Relaxed crystal structures

Mg5CrAs4 (P-3m1), relaxed in r2SCAN+rVV10:
{"group": "P-3m1", "cell": {"a": 4.137, "c": 13.888}, "sites": [["Mg", "1a", 0, 0, 0], ["Mg", "2c", 0, 0, 0.307], ["Mg", "2d", "1/3", "2/3", 0.1784], ["Cr", "1b", 0, 0, 0.5], ["As", "2d", "1/3", "2/3", 0.392], ["As", "2d", "1/3", "2/3", 0.8846]]}

Mg5CrAs4 (P-3m1), relaxed in r2SCAN+rVV10:
{"group": "P-3m1", "cell": {"a": 4.23, "c": 26.619}, "sites": [["Mg", "2c", 0, 0, 0.1264], ["Mg", "2c", 0, 0, 0.3798], ["Mg", "2d", "1/3", "2/3", 0.0358], ["Mg", "2d", "1/3", "2/3", 0.2886], ["Mg", "2d", "1/3", "2/3", 0.7829], ["Cr", "2d", "1/3", "2/3", 0.5352], ["As", "2d", "1/3", "2/3", 0.9323], ["As", "2d", "1/3", "2/3", 0.1851], ["As", "2d", "1/3", "2/3", 0.6791], ["As", "2d", "1/3", "2/3", 0.4384]]}

Mg5CrAs4 (I212121), relaxed in r2SCAN+rVV10:
{"group": "I2_12_12_1", "cell": {"a": 12.31, "b": 12.238, "c": 12.198}, "sites": [["Cr", "8d", 0.3835, 0.1423, 0.3807], ["Mg", "8d", 0.381, 0.3849, 0.1469], ["Mg", "8d", 0.1457, 0.3789, 0.3895], ["Mg", "8d", 0.6149, 0.8531, 0.6217], ["Mg", "8d", 0.6196, 0.6154, 0.8555], ["Mg", "8d", 0.8542, 0.6201, 0.6149], ["As", "8d", 0.2514, 0.2495, 0.2528], ["As", "4a", 0.9774, 0, 0.25], ["As", "4a", 0.4737, 0, 0.25], ["As", "4b", 0.25, 0.9728, 0], ["As", "4b", 0.25, 0.4756, 0], ["As", "4c", 0, 0.25, 0.9778], ["As", "4c", 0, 0.25, 0.4878]]}

Mg5CrAs4 (Pm), relaxed in r2SCAN+rVV10:
{"group": "Pm", "cell": {"a": 6.651, "b": 4.211, "c": 7.344, "beta": 90.13}, "sites": [["Mg", "1a", 0, 0, 0], ["Mg", "1a", 0.2824, 0, 0.3344], ["Mg", "1a", 0.6333, 0, 0.6694], ["Mg", "1b", 0.6413, 0.5, 0.1685], ["Mg", "1b", 0.9983, 0.5, 0.5056], ["Cr", "1b", 0.2767, 0.5, 0.8403], ["As", "1a", 0.4041, 0, 0.9962], ["As", "1a", 0.87, 0, 0.3334], ["As", "1b", 0.4053, 0.5, 0.5083], ["As", "1b", 0.8727, 0.5, 0.8361]]}

Mg5CrAs4 (C2/m), relaxed in r2SCAN+rVV10:
{"group": "C2/m", "cell": {"a": 7.828, "b": 4.066, "c": 13.243, "beta": 95.82}, "sites": [["Cr", "2a", 0, 0, 0], ["Mg", "2c", 0, 0, 0.5], ["Mg", "4i", 0.6553, 0, 0.3192], ["Mg", "4i", 0.322, 0, 0.1702], ["As", "4i", 0.6284, 0, 0.113], ["As", "4i", 0.3451, 0, 0.3794]]}

Mg5CrAs4 (P-3m1), relaxed in r2SCAN+rVV10:
{"group": "P-3m1", "cell": {"a": 4.242, "c": 90.928}, "sites": [["Cr", "1a", 0, 0, 0], ["Cr", "2c", 0, 0, 0.0309], ["Cr", "2c", 0, 0, 0.0586], ["Cr", "2d", "2/3", "1/3", 0.0164], ["As", "2d", "1/3", "2/3", 0.0133], ["As", "2d", "2/3", "1/3", 0.0438], ["As", "2d", "1/3", "2/3", 0.0735], ["As", "2d", "1/3", "2/3", 0.1475], ["As", "2d", "1/3", "2/3", 0.2214], ["As", "2d", "1/3", "2/3", 0.2954], ["As", "2d", "1/3", "2/3", 0.3693], ["As", "2d", "1/3", "2/3", 0.4432], ["As", "2d", "2/3", "1/3", 0.1132], ["As", "2d", "2/3", "1/3", 0.1871], ["As", "2d", "2/3", "1/3", 0.261], ["As", "2d", "2/3", "1/3", 0.3349], ["As", "2d", "2/3", "1/3", 0.4089], ["As", "2d", "2/3", "1/3", 0.4828], ["Mg", "2d", "2/3", "1/3", 0.0828], ["Mg", "2d", "2/3", "1/3", 0.1568], ["Mg", "2d", "2/3", "1/3", 0.2307], ["Mg", "2d", "2/3", "1/3", 0.3047], ["Mg", "2d", "2/3", "1/3", 0.3786], ["Mg", "2d", "2/3", "1/3", 0.4525], ["Mg", "2d", "1/3", "2/3", 0.1039], ["Mg", "2d", "1/3", "2/3", 0.1778], ["Mg", "2d", "1/3", "2/3", 0.2517], ["Mg", "2d", "1/3", "2/3", 0.3256], ["Mg", "2d", "1/3", "2/3", 0.3996], ["Mg", "2d", "1/3", "2/3", 0.4735], ["Mg", "2c", 0, 0, 0.1303], ["Mg", "2c", 0, 0, 0.2043], ["Mg", "2c", 0, 0, 0.2782], ["Mg", "2c", 0, 0, 0.3521], ["Mg", "2c", 0, 0, 0.4261], ["Mg", "1b", 0, 0, 0.5]]}

Mg5CrAs4 (Pmmn), relaxed in r2SCAN+rVV10:
{"group": "Pmmn", "origin": 1, "cell": {"a": 4.311, "b": 4.396, "c": 24.308}, "sites": [["Cr", "2a", 0, 0, 0.9985], ["Mg", "2a", 0, 0, 0.1181], ["Mg", "2a", 0, 0, 0.2523], ["Mg", "2a", 0, 0, 0.7617], ["Mg", "2a", 0, 0, 0.6274], ["Mg", "2a", 0, 0, 0.4946], ["As", "2b", 0, 0.5, 0.0524], ["As", "2b", 0, 0.5, 0.8169], ["As", "2b", 0, 0.5, 0.3075], ["As", "2b", 0, 0.5, 0.5629]]}

Mg5CrAs4 (P21/m), relaxed in r2SCAN+rVV10:
{"group": "P2_1/m", "cell": {"a": 18.127, "b": 4.236, "c": 18.213, "beta": 107.85}, "sites": [["Mg", "2e", 0.0281, 0.25, 0.4565], ["Mg", "2e", 0.0456, 0.25, 0.0615], ["Mg", "2e", 0.1792, 0.25, 0.9756], ["Mg", "2e", 0.1991, 0.25, 0.584], ["Mg", "2e", 0.2492, 0.25, 0.3208], ["Mg", "2e", 0.2944, 0.25, 0.8797], ["Mg", "2e", 0.4375, 0.25, 0.5004], ["Mg", "2e", 0.5558, 0.25, 0.6817], ["Mg", "2e", 0.5941, 0.25, 0.2586], ["Mg", "2e", 0.6622, 0.25, 0.8531], ["Mg", "2e", 0.6764, 0.25, 0.4452], ["Mg", "2e", 0.8488, 0.25, 0.822], ["Mg", "2e", 0.8608, 0.25, 0.292], ["Mg", "2e", 0.9185, 0.25, 0.6697], ["Mg", "2e", 0.9265, 0.25, 0.1507], ["Cr", "2e", 0.4692, 0.25, 0.9446], ["Cr", "2e", 0.4788, 0.25, 0.1079], ["Cr", "2e", 0.6111, 0.25, 0.9857], ["As", "2e", 0.049, 0.25, 0.6117], ["As", "2e", 0.0772, 0.25, 0.2111], ["As", "2e", 0.1456, 0.25, 0.8214], ["As", "2e", 0.1519, 0.25, 0.4135], ["As", "2e", 0.2914, 0.25, 0.4749], ["As", "2e", 0.3259, 0.25, 0.0486], ["As", "2e", 0.5052, 0.25, 0.8043], ["As", "2e", 0.5184, 0.25, 0.4019], ["As", "2e", 0.6241, 0.25, 0.1262], ["As", "2e", 0.7076, 0.25, 0.7331], ["As", "2e", 0.7409, 0.25, 0.3395], ["As", "2e", 0.8926, 0.25, 0.9855]]}

Mg5CrAs4 (P21/c), relaxed in r2SCAN+rVV10:
{"group": "P2_1/c", "cell": {"a": 13.115, "b": 4.342, "c": 7.228, "beta": 92.13}, "sites": [["Cr", "2a", 0, 0, 0], ["Mg", "2b", 0.5, 0, 0], ["Mg", "4e", 0.317, 0.0406, 0.3272], ["Mg", "4e", 0.1696, 0.9519, 0.661], ["As", "4e", 0.1085, 0.0533, 0.3202], ["As", "4e", 0.38, 0.9625, 0.668]]}

Mg5CrAs4 (P3m1), relaxed in r2SCAN+rVV10:
{"group": "P3m1", "cell": {"a": 4.225, "c": 104.463}, "sites": [["Mg", "1a", 0, 0, 0], ["Mg", "1a", 0, 0, 0.0645], ["Mg", "1a", 0, 0, 0.129], ["Mg", "1a", 0, 0, 0.1934], ["Mg", "1a", 0, 0, 0.2579], ["Mg", "1a", 0, 0, 0.3224], ["Mg", "1a", 0, 0, 0.3869], ["Mg", "1a", 0, 0, 0.4514], ["Mg", "1a", 0, 0, 0.5158], ["Mg", "1a", 0, 0, 0.5803], ["Mg", "1a", 0, 0, 0.6448], ["Mg", "1a", 0, 0, 0.7093], ["Mg", "1a", 0, 0, 0.7737], ["Mg", "1a", 0, 0, 0.8381], ["Mg", "1c", "2/3", "1/3", 0.0231], ["Mg", "1c", "2/3", "1/3", 0.0876], ["Mg", "1c", "2/3", "1/3", 0.1521], ["Mg", "1c", "2/3", "1/3", 0.2166], ["Mg", "1c", "2/3", "1/3", 0.281], ["Mg", "1c", "2/3", "1/3", 0.3455], ["Mg", "1c", "2/3", "1/3", 0.41], ["Mg", "1c", "2/3", "1/3", 0.4745], ["Mg", "1c", "2/3", "1/3", 0.539], ["Mg", "1c", "2/3", "1/3", 0.6034], ["Mg", "1c", "2/3", "1/3", 0.6679], ["Mg", "1c", "2/3", "1/3", 0.7324], ["Mg", "1c", "2/3", "1/3", 0.7968], ["Mg", "1b", "1/3", "2/3", 0.0413], ["Mg", "1b", "1/3", "2/3", 0.1058], ["Mg", "1b", "1/3", "2/3", 0.1703], ["Mg", "1b", "1/3", "2/3", 0.2348], ["Mg", "1b", "1/3", "2/3", 0.2993], ["Mg", "1b", "1/3", "2/3", 0.3637], ["Mg", "1b", "1/3", "2/3", 0.4282], ["Mg", "1b", "1/3", "2/3", 0.4927], ["Mg", "1b", "1/3", "2/3", 0.5572], ["Mg", "1b", "1/3", "2/3", 0.6217], ["Mg", "1b", "1/3", "2/3", 0.6861], ["Mg", "1b", "1/3", "2/3", 0.7506], ["Mg", "1b", "1/3", "2/3", 0.8151], ["As", "1b", "1/3", "2/3", 0.0148], ["As", "1b", "1/3", "2/3", 0.0794], ["As", "1b", "1/3", "2/3", 0.1439], ["As", "1b", "1/3", "2/3", 0.2084], ["As", "1b", "1/3", "2/3", 0.2729], ["As", "1b", "1/3", "2/3", 0.3373], ["As", "1b", "1/3", "2/3", 0.4018], ["As", "1b", "1/3", "2/3", 0.4663], ["As", "1b", "1/3", "2/3", 0.5308], ["As", "1b", "1/3", "2/3", 0.5953], ["As", "1b", "1/3", "2/3", 0.6597], ["As", "1b", "1/3", "2/3", 0.7242], ["As", "1b", "1/3", "2/3", 0.7887], ["As", "1c", "2/3", "1/3", 0.0495], ["As", "1c", "2/3", "1/3", 0.114], ["As", "1c", "2/3", "1/3", 0.1785], ["As", "1c", "2/3", "1/3", 0.2429], ["As", "1c", "2/3", "1/3", 0.3074], ["As", "1c", "2/3", "1/3", 0.3719], ["As", "1c", "2/3", "1/3", 0.4364], ["As", "1c", "2/3", "1/3", 0.5009], ["As", "1c", "2/3", "1/3", 0.5653], ["As", "1c", "2/3", "1/3", 0.6298], ["As", "1c", "2/3", "1/3", 0.6943], ["As", "1c", "2/3", "1/3", 0.7588], ["As", "1c", "2/3", "1/3", 0.8233], ["As", "1b", "1/3", "2/3", 0.8538], ["As", "1c", "2/3", "1/3", 0.8828], ["As", "1b", "1/3", "2/3", 0.9066], ["As", "1c", "2/3", "1/3", 0.9322], ["As", "1b", "1/3", "2/3", 0.9557], ["As", "1c", "2/3", "1/3", 0.9842], ["Cr", "1c", "2/3", "1/3", 0.8594], ["Cr", "1a", 0, 0, 0.8696], ["Cr", "1a", 0, 0, 0.8937], ["Cr", "1c", "2/3", "1/3", 0.9078], ["Cr", "1a", 0, 0, 0.9206], ["Cr", "1a", 0, 0, 0.9442], ["Cr", "1a", 0, 0, 0.9687], ["Cr", "1b", "1/3", "2/3", 0.9793]]}

Mg5CrAs4 (P21/m), relaxed in r2SCAN+rVV10:
{"group": "P2_1/m", "cell": {"a": 13.331, "b": 4.223, "c": 7.329, "beta": 89.65}, "sites": [["Cr", "2e", 0.0684, 0.25, 0.0803], ["Mg", "2e", 0.0693, 0.75, 0.586], ["Mg", "2e", 0.5705, 0.25, 0.0822], ["Mg", "2e", 0.5723, 0.75, 0.5839], ["Mg", "2e", 0.2488, 0.25, 0.7514], ["Mg", "2e", 0.245, 0.75, 0.2516], ["As", "2e", 0.8736, 0.25, 0.0754], ["As", "2e", 0.8667, 0.75, 0.5866], ["As", "2e", 0.364, 0.25, 0.0832], ["As", "2e", 0.3648, 0.75, 0.586]]}

Mg5CrAs4 (R3m), relaxed in r2SCAN+rVV10:
{"group": "R3m", "cell": {"a": 4.218, "c": 237.753}, "sites": [["Mg", "3a", 0, 0, 0], ["Mg", "3a", 0, 0, 0.0283], ["Mg", "3a", 0, 0, 0.0567], ["Mg", "3a", 0, 0, 0.085], ["Mg", "3a", 0, 0, 0.1134], ["Mg", "3a", 0, 0, 0.1418], ["Mg", "3a", 0, 0, 0.1701], ["Mg", "3a", 0, 0, 0.1985], ["Mg", "3a", 0, 0, 0.2268], ["Mg", "3a", 0, 0, 0.2552], ["Mg", "3a", 0, 0, 0.3515], ["Mg", "3a", 0, 0, 0.3798], ["Mg", "3a", 0, 0, 0.4082], ["Mg", "3a", 0, 0, 0.4366], ["Mg", "3a", 0, 0, 0.4649], ["Mg", "3a", 0, 0, 0.4933], ["Mg", "3a", 0, 0, 0.5216], ["Mg", "3a", 0, 0, 0.55], ["Mg", "3a", 0, 0, 0.5783], ["Mg", "3a", 0, 0, 0.6067], ["Mg", "3a", 0, 0, 0.6768], ["Mg", "3a", 0, 0, 0.7052], ["Mg", "3a", 0, 0, 0.7335], ["Mg", "3a", 0, 0, 0.7619], ["Mg", "3a", 0, 0, 0.7902], ["Mg", "3a", 0, 0, 0.8186], ["Mg", "3a", 0, 0, 0.847], ["Mg", "3a", 0, 0, 0.8753], ["Mg", "3a", 0, 0, 0.9037], ["Mg", "3a", 0, 0, 0.932], ["As", "3a", 0, 0, 0.3399], ["As", "3a", 0, 0, 0.3683], ["As", "3a", 0, 0, 0.3966], ["As", "3a", 0, 0, 0.425], ["As", "3a", 0, 0, 0.4533], ["As", "3a", 0, 0, 0.4817], ["As", "3a", 0, 0, 0.51], ["As", "3a", 0, 0, 0.5384], ["As", "3a", 0, 0, 0.5667], ["As", "3a", 0, 0, 0.5951], ["As", "3a", 0, 0, 0.6884], ["As", "3a", 0, 0, 0.7168], ["As", "3a", 0, 0, 0.7451], ["As", "3a", 0, 0, 0.7735], ["As", "3a", 0, 0, 0.8019], ["As", "3a", 0, 0, 0.8302], ["As", "3a", 0, 0, 0.8586], ["As", "3a", 0, 0, 0.8869], ["As", "3a", 0, 0, 0.9153], ["As", "3a", 0, 0, 0.9436], ["As", "3a", 0, 0, 0.6213], ["As", "3a", 0, 0, 0.9676], ["As", "3a", 0, 0, 0.313], ["As", "3a", 0, 0, 0.6599], ["Cr", "3a", 0, 0, 0.2826], ["Cr", "3a", 0, 0, 0.2938], ["Cr", "3a", 0, 0, 0.6313], ["Cr", "3a", 0, 0, 0.6419], ["Cr", "3a", 0, 0, 0.9837], ["Cr", "3a", 0, 0, 0.3238]]}

Mg5CrAs4 (P-3m1), relaxed in r2SCAN+rVV10:
{"group": "P-3m1", "cell": {"a": 4.237, "c": 53.004}, "sites": [["Mg", "1a", 0, 0, 0], ["Mg", "1b", 0, 0, 0.5], ["Mg", "2c", 0, 0, 0.1191], ["Mg", "2c", 0, 0, 0.2463], ["Mg", "2c", 0, 0, 0.3731], ["Mg", "2d", "1/3", "2/3", 0.1648], ["Mg", "2d", "1/3", "2/3", 0.2917], ["Mg", "2d", "1/3", "2/3", 0.4186], ["Mg", "2d", "1/3", "2/3", 0.5455], ["Mg", "2d", "1/3", "2/3", 0.6723], ["Mg", "2d", "1/3", "2/3", 0.7992], ["Cr", "2d", "1/3", "2/3", 0.0411], ["Cr", "2d", "1/3", "2/3", 0.9232], ["As", "2d", "1/3", "2/3", 0.0898], ["As", "2d", "1/3", "2/3", 0.2168], ["As", "2d", "1/3", "2/3", 0.3437], ["As", "2d", "1/3", "2/3", 0.4705], ["As", "2d", "1/3", "2/3", 0.5974], ["As", "2d", "1/3", "2/3", 0.7243], ["As", "2d", "1/3", "2/3", 0.8513], ["As", "2d", "1/3", "2/3", 0.9716]]}
